Relaxed point defects in Pt5In (Cmmm)

Each is one defect in a periodic cell, named by the atoms that it adds and removes. Nearby atoms may have rearranged, and its site needn't be the most stable one. Unless it was free, the lattice is the bulk crystal's, which may come from another functional.

One interstitial Ne atom (In12NePt60), relaxed in r2SCAN with the lattice free:
73
Lattice="6.0719 -6.0666 7.9047 6.072 6.0668 7.9047 0 -24.2668 15.8093" pbc="T T T"
Pt 2.034 -2.126 3.966
Pt 2.034 -4.066 5.943
Pt 4.054 -1.993 5.902
Pt 4.054 2.007 5.902
Pt 2.034 -6.059 7.9
Pt 5.662 -6.06 7.9
Pt 4.004 -3.897 7.9
Pt 6.005 -1.972 7.9
Pt 6.004 1.986 7.9
Pt 6.133 -8.029 9.815
Pt 6.132 -4.09 9.816
In 2.034 -12.126 9.918
Pt 4.054 -10.126 9.899
In 3.999 -6.06 9.941
In 6.07 0.007 9.875
Pt 2.034 -14.26 11.834
Pt 4.125 -12.126 11.828
Pt 4.078 -8.133 11.838
Pt 8.106 0.007 11.845
Pt 6.061 -10.053 11.867
Pt 6.013 -6.06 11.879
Pt 8.106 -3.926 11.871
Pt 6.061 -2.066 11.867
Pt 2.033 -16.268 13.787
In 6.142 -12.126 13.762
Pt 6.085 -8.059 13.807
In 8.106 -6.059 13.787
Pt 6.085 -4.06 13.807
Pt 8.106 -1.986 13.848
In 10.071 0.007 13.764
Pt 4.006 -14.095 13.891
Pt 4.006 -10.158 13.891
Pt 2.033 -21.821 15.805
Pt 2.032 -18.193 15.805
Pt 4.134 -16.213 15.805
Pt 6.136 -14.289 15.805
Pt 4.483 -12.126 15.805
Pt 6.137 -9.963 15.805
Pt 8.106 -8.054 15.805
Pt 6.121 -6.06 15.805
Pt 10.09 -6.06 15.805
Pt 8.106 -4.065 15.805
Pt 10.076 -2.156 15.805
Pt 4.006 -22.291 17.719
Pt 6.085 -20.193 17.802
In 4.069 -18.193 17.778
Pt 6.085 -16.193 17.802
Pt 8.106 -14.12 17.762
In 6.142 -12.126 17.848
Pt 8.106 -10.133 17.762
Pt 10.126 -8.059 17.803
In 2.032 -24.26 18.113
Pt 6.061 -22.186 19.742
Pt 6.013 -18.193 19.731
Pt 8.106 -16.059 19.739
Pt 6.061 -14.2 19.742
Pt 10.15 -10.053 19.743
Pt 4.125 -24.26 19.782
Pt 4.078 -20.266 19.772
Pt 8.106 -12.126 19.765
In 8.104 -18.193 21.402
In 6.07 -24.26 21.735
Pt 8.105 -14.052 21.692
In 10.141 -12.126 21.736
Pt 6.133 -20.163 21.795
Pt 6.132 -16.224 21.794
Pt 8.104 -20.634 23.71
Ne 8.111 -18.194 23.71
Pt 10.206 -14.106 23.71
Pt 10.078 -20.162 25.623
Pt 8.105 -26.185 25.727
Pt 8.105 -22.335 25.728
Pt 10.15 -22.186 27.676
